Relaxed structures: Fm-3m Ni(111) on P63/mmc LiNbO2(0001)

8 cells of Ni(111) on 6 of LiNbO2(0001), with [10-1] along [01-10]; the film is strained by +2.2% and +2.2% in the plane and −2.5% along its normal. The learned potential PET-MAD placed the film on the substrate, for up to three pairs of terminations. DFT then relaxed up to 6 Å on each side of the interface, with the rest of the substrate held and the rest of the film rigid, and the same atoms of each slab alone.

The interface (Li24Nb24Ni48O48), relaxed in r2SCAN+rVV10:
144
Lattice="-4.3442 -2.5081 0 4.3442 -7.5244 0 0 0 46.08" pbc="T T F"
Li -1.404 -7.502 6.923
Li -2.852 -4.994 6.923
Li -4.3 -2.486 6.923
O -0.019 -6.701 7.831
O 2.926 -6.673 7.757
O -1.467 -4.193 7.831
O 1.478 -4.165 7.757
O -2.915 -1.685 7.831
O 0.03 -1.656 7.757
Nb 0.013 -8.356 9.144
Nb 1.438 -5.859 9.082
Nb -1.435 -5.847 9.144
Nb -0.01 -3.351 9.082
Nb -2.883 -3.339 9.144
Nb -1.458 -0.843 9.082
O 2.885 -6.695 10.42
O 1.437 -4.187 10.42
O -0.012 -1.679 10.42
O 0.017 -6.68 10.455
O -1.432 -4.172 10.455
O -2.88 -1.664 10.455
Li 1.461 -7.519 11.688
Li 0.013 -5.011 11.688
Li 2.896 -5.022 11.695
Li -1.435 -2.503 11.688
Li 1.448 -2.514 11.695
Li 0 -0.006 11.695
O 0 -8.361 12.959
O -1.448 -5.852 12.959
O 1.448 -5.852 12.959
O -2.896 -3.344 12.959
O 0 -3.344 12.959
O -1.448 -0.836 12.959
Nb 0 -6.688 14.282
Nb 2.896 -6.688 14.282
Nb -1.448 -4.18 14.282
Nb 1.448 -4.18 14.282
Nb -2.896 -1.672 14.282
Nb 0 -1.672 14.282
O 0 -8.361 15.606
O -1.448 -5.852 15.606
O 1.448 -5.852 15.606
O -2.896 -3.344 15.606
O 0 -3.344 15.606
O -1.448 -0.836 15.606
Li 1.448 -7.524 16.874
Li 0 -5.016 16.874
Li 2.896 -5.016 16.874
Li -1.448 -2.508 16.874
Li 1.448 -2.508 16.874
Li 0 0 16.874
O 0 -6.688 18.142
O 2.896 -6.688 18.142
O -1.448 -4.18 18.142
O 1.448 -4.18 18.142
O -2.896 -1.672 18.142
O 0 -1.672 18.142
Nb 0 -8.361 19.465
Nb -1.448 -5.852 19.465
Nb 1.448 -5.852 19.465
Nb -2.896 -3.344 19.465
Nb 0 -3.344 19.465
Nb -1.448 -0.836 19.465
O 0 -6.688 20.789
O 2.896 -6.688 20.789
O -1.448 -4.18 20.789
O 1.448 -4.18 20.789
O -2.896 -1.672 20.789
O 0 -1.672 20.789
Li 1.452 -7.52 22.058
Li 4.333 -7.53 22.061
Li 0.004 -5.012 22.058
Li 2.884 -5.02 22.061
Li -1.445 -2.504 22.058
Li 1.435 -2.513 22.062
O -0.016 -8.365 23.313
O 2.9 -8.354 23.334
O -1.465 -5.857 23.314
O 1.451 -5.845 23.334
O -2.913 -3.35 23.314
O 0.003 -3.338 23.335
Nb 1.436 -9.199 24.618
Nb -0.013 -6.691 24.618
Nb -1.462 -4.183 24.618
Nb 2.9 -6.681 24.667
Nb 1.449 -4.174 24.669
Nb 0.001 -1.667 24.669
O 2.854 -8.382 25.94
O 0.027 -8.34 25.879
O 1.403 -5.87 25.94
O -1.424 -5.834 25.882
O -0.047 -3.365 25.941
O -2.873 -3.325 25.882
Li 1.441 -7.524 27.023
Li -0.055 -5.028 27.04
Li -1.492 -2.538 27.04
Ni -1.029 -6.396 29.386
Ni 3.313 -6.398 29.387
Ni 1.143 -5.155 29.413
Ni -1.033 -3.884 29.41
Ni -3.204 -2.628 29.382
Ni 1.134 -2.638 29.362
Ni -1.045 -1.363 29.406
Ni 1.13 -7.647 29.464
Ni -1.76 -5.149 31.336
Ni 2.595 -5.147 31.348
Ni 0.422 -3.889 31.339
Ni -1.758 -2.635 31.341
Ni 0.42 -1.387 31.335
Ni 0.412 -8.918 31.357
Ni 2.594 -7.648 31.361
Ni 0.409 -6.393 31.36
Ni 1.864 -8.908 33.32
Ni -0.308 -7.652 33.32
Ni 4.038 -7.658 33.322
Ni 1.863 -6.396 33.321
Ni -0.312 -5.138 33.319
Ni -2.48 -3.89 33.313
Ni 1.863 -3.888 33.315
Ni -0.308 -2.636 33.314
Ni 1.139 -7.651 35.307
Ni -1.033 -6.397 35.307
Ni 3.311 -6.397 35.307
Ni 1.139 -5.143 35.307
Ni -1.033 -3.889 35.307
Ni -3.205 -2.635 35.307
Ni 1.139 -2.635 35.307
Ni -1.033 -1.381 35.307
Ni 0.415 -8.905 37.26
Ni 2.587 -7.651 37.26
Ni 0.415 -6.397 37.26
Ni -1.757 -5.143 37.26
Ni 2.587 -5.143 37.26
Ni 0.415 -3.889 37.26
Ni -1.757 -2.635 37.26
Ni 0.415 -1.381 37.26
Ni 1.863 -8.905 39.213
Ni -0.309 -7.651 39.213
Ni 4.035 -7.651 39.213
Ni 1.863 -6.397 39.213
Ni -0.309 -5.143 39.213
Ni -2.481 -3.889 39.213
Ni 1.863 -3.889 39.213
Ni -0.309 -2.635 39.213

The strained slab of Fm-3m Ni(111) alone (Ni48), relaxed in r2SCAN+rVV10:
48
Lattice="-4.3442 -2.5081 0 4.3442 -7.5244 0 0 0 23.04" pbc="T T F"
Ni 1.138 -7.656 6.602
Ni -1.034 -6.402 6.602
Ni 3.31 -6.402 6.602
Ni 1.138 -5.148 6.602
Ni -1.034 -3.894 6.602
Ni -3.206 -2.64 6.602
Ni 1.138 -2.64 6.602
Ni -1.034 -1.386 6.602
Ni 0.417 -8.915 8.546
Ni 2.589 -7.661 8.546
Ni 0.417 -6.407 8.546
Ni -1.755 -5.153 8.546
Ni 2.589 -5.153 8.546
Ni 0.417 -3.899 8.546
Ni -1.755 -2.645 8.546
Ni 0.417 -1.391 8.546
Ni 1.865 -8.915 10.515
Ni -0.307 -7.661 10.515
Ni 4.037 -7.661 10.515
Ni 1.865 -6.407 10.515
Ni -0.307 -5.153 10.515
Ni -2.479 -3.898 10.515
Ni 1.865 -3.899 10.515
Ni -0.307 -2.644 10.515
Ni 1.14 -7.659 12.497
Ni -1.033 -6.405 12.497
Ni 3.312 -6.405 12.497
Ni 1.14 -5.151 12.497
Ni -1.032 -3.897 12.497
Ni -3.205 -2.643 12.497
Ni 1.14 -2.643 12.497
Ni -1.032 -1.389 12.497
Ni 0.416 -8.913 14.45
Ni 2.588 -7.659 14.45
Ni 0.416 -6.405 14.45
Ni -1.756 -5.151 14.45
Ni 2.588 -5.151 14.45
Ni 0.416 -3.897 14.45
Ni -1.757 -2.643 14.45
Ni 0.416 -1.389 14.45
Ni 1.864 -8.913 16.403
Ni -0.309 -7.659 16.403
Ni 4.036 -7.659 16.403
Ni 1.864 -6.405 16.403
Ni -0.308 -5.151 16.403
Ni -2.481 -3.897 16.403
Ni 1.864 -3.897 16.403
Ni -0.309 -2.643 16.403
